Relaxed structures: I4/mmm In(001) on Pbcn Mo2C(010)

9 cells of In(001) on 4 of Mo2C(010), with [010] along [100]; the film is strained by +5.0% and −4.8% in the plane and +0.5% along its normal. The learned potential PET-MAD placed the film on the substrate, for up to three pairs of terminations. DFT then relaxed up to 6 Å on each side of the interface, with the rest of the substrate held and the rest of the film rigid, and the same atoms of each slab alone.

The strained slab of I4/mmm In(001) alone (In45), relaxed in r2SCAN+rVV10:
45
Lattice="9.4419 0 0 0 10.4145 0 0 0 23.04" pbc="T T F"
In 4.841 2.746 6.63
In 1.694 2.784 6.621
In 7.987 2.807 6.621
In 1.696 6.244 6.632
In 7.99 6.245 6.629
In 4.843 6.257 6.61
In 1.687 9.685 6.611
In 4.836 9.721 6.636
In 7.982 9.7 6.62
In 0.071 1.036 9.016
In 3.209 1.031 9.039
In 6.369 1.041 9.042
In 0.072 4.509 9.049
In 3.223 4.512 9.032
In 6.362 4.517 9.035
In 0.067 7.982 9.045
In 3.216 7.981 9.042
In 6.362 7.976 9.041
In 1.266 2.78 11.542
In 4.414 2.78 11.542
In 7.561 2.78 11.542
In 1.266 6.252 11.542
In 4.414 6.252 11.542
In 7.561 6.252 11.542
In 1.266 9.723 11.542
In 4.414 9.723 11.542
In 7.561 9.723 11.542
In 2.84 1.036 13.888
In 5.987 1.036 13.888
In 9.135 1.036 13.888
In 2.84 4.508 13.888
In 5.987 4.508 13.888
In 9.135 4.508 13.888
In 2.84 7.979 13.888
In 5.987 7.979 13.888
In 9.135 7.979 13.888
In 1.266 2.776 16.251
In 4.413 2.776 16.251
In 7.561 2.776 16.251
In 1.266 6.247 16.251
In 4.413 6.247 16.251
In 7.561 6.247 16.251
In 1.266 9.719 16.251
In 4.413 9.719 16.251
In 7.561 9.719 16.251

The interface (C32In45Mo64), relaxed in r2SCAN+rVV10:
141
Lattice="9.4419 0 0 0 10.4145 0 0 0 35.84" pbc="T T F"
C 2.359 3.9 6.829
C 7.08 3.9 6.829
C 2.359 9.107 6.829
C 7.08 9.107 6.829
Mo 3.609 0.239 7.162
Mo 8.33 0.239 7.162
Mo 1.107 2.352 7.164
Mo 5.828 2.352 7.164
Mo 3.609 5.447 7.162
Mo 8.33 5.447 7.162
Mo 1.107 7.559 7.164
Mo 5.828 7.559 7.164
C 2.36 1.297 8.36
C 7.081 1.297 8.36
Mo 3.623 3.008 8.376
Mo 8.344 3.008 8.376
Mo 1.098 4.793 8.376
Mo 5.819 4.793 8.376
C 2.36 6.504 8.36
C 7.081 6.504 8.36
Mo 3.623 8.215 8.376
Mo 8.344 8.215 8.376
Mo 1.098 10.001 8.376
Mo 5.819 10.001 8.376
Mo 3.509 0.425 9.952
Mo 8.23 0.425 9.952
Mo 1.21 2.175 9.951
Mo 5.931 2.175 9.951
C 0 3.903 9.961
C 4.721 3.903 9.961
Mo 3.509 5.632 9.952
Mo 8.23 5.632 9.952
Mo 1.21 7.382 9.951
Mo 5.931 7.382 9.951
C 0 9.111 9.961
C 4.721 9.111 9.961
C 0 1.301 11.42
C 4.721 1.301 11.42
Mo 3.513 3.016 11.418
Mo 8.233 3.016 11.418
Mo 1.206 4.793 11.421
Mo 5.926 4.793 11.421
C 0 6.508 11.42
C 4.721 6.508 11.42
Mo 3.513 8.223 11.418
Mo 8.233 8.223 11.418
Mo 1.206 10.001 11.421
Mo 5.926 10.001 11.421
Mo 3.571 0.415 12.965
Mo 8.29 0.417 12.967
Mo 1.15 2.182 12.969
Mo 5.872 2.183 12.967
C 2.358 3.901 12.966
C 7.08 3.902 12.967
Mo 3.568 5.619 12.961
Mo 8.289 5.621 12.962
Mo 1.152 7.394 12.962
Mo 5.871 7.394 12.964
C 2.359 9.113 12.97
C 7.08 9.112 12.97
Mo 3.589 3.015 14.406
Mo 8.308 3.016 14.41
Mo 1.131 4.787 14.41
Mo 5.856 4.788 14.416
C 2.356 6.51 14.438
C 7.08 6.509 14.445
Mo 3.586 8.231 14.418
Mo 8.309 8.227 14.414
Mo 1.13 9.999 14.412
Mo 5.851 10.002 14.412
C 2.361 1.3 14.455
C 7.081 1.3 14.458
Mo 3.491 0.413 15.998
Mo 8.199 0.413 16.005
Mo 1.236 2.177 15.998
Mo 5.95 2.178 16.001
C 4.712 3.897 15.995
C 9.439 3.898 15.994
Mo 3.49 5.622 15.962
Mo 8.211 5.625 15.977
Mo 1.225 7.387 15.978
Mo 5.954 7.395 15.982
C 4.738 9.121 16.007
C 9.439 9.11 15.997
Mo 3.493 2.899 17.299
Mo 8.225 2.878 17.291
Mo 1.21 4.907 17.291
Mo 5.919 4.91 17.309
Mo 3.502 8.109 17.292
Mo 8.222 8.11 17.307
Mo 1.221 10.108 17.289
Mo 5.935 10.123 17.338
C -0.001 6.511 17.548
C 4.707 6.509 17.515
C 0.008 1.29 17.56
C 4.701 1.306 17.569
In 5.988 2.648 19.146
In 3.484 5.195 19.113
In 8.187 5.187 19.09
In 1.28 7.764 19.144
In 5.967 7.775 19.145
In 1.179 2.711 19.205
In 3.517 10.286 19.187
In 8.316 10.304 19.229
In 5.961 0.509 21.326
In 5.931 5.567 21.434
In 2.214 1.036 21.532
In 8.759 1.827 21.641
In 4.345 3.04 21.699
In 8.897 4.982 21.849
In 2.331 5.4 21.768
In 4.215 8.254 21.79
In 7.526 8.338 21.905
In 1.108 8.568 21.961
In 2.549 3.425 24.337
In 5.697 3.425 24.337
In 8.844 3.425 24.337
In 2.549 6.896 24.337
In 5.697 6.896 24.337
In 8.844 6.896 24.337
In 2.549 10.368 24.337
In 5.697 10.368 24.337
In 8.844 10.368 24.337
In 0.976 1.681 26.683
In 4.123 1.681 26.683
In 7.27 1.681 26.683
In 0.976 5.152 26.683
In 4.123 5.152 26.683
In 7.27 5.152 26.683
In 0.976 8.624 26.683
In 4.123 8.624 26.683
In 7.27 8.624 26.683
In 2.549 3.42 29.046
In 5.696 3.42 29.046
In 8.843 3.42 29.046
In 2.549 6.891 29.046
In 5.696 6.891 29.046
In 8.843 6.891 29.046
In 2.549 10.363 29.046
In 5.696 10.363 29.046
In 8.843 10.363 29.046
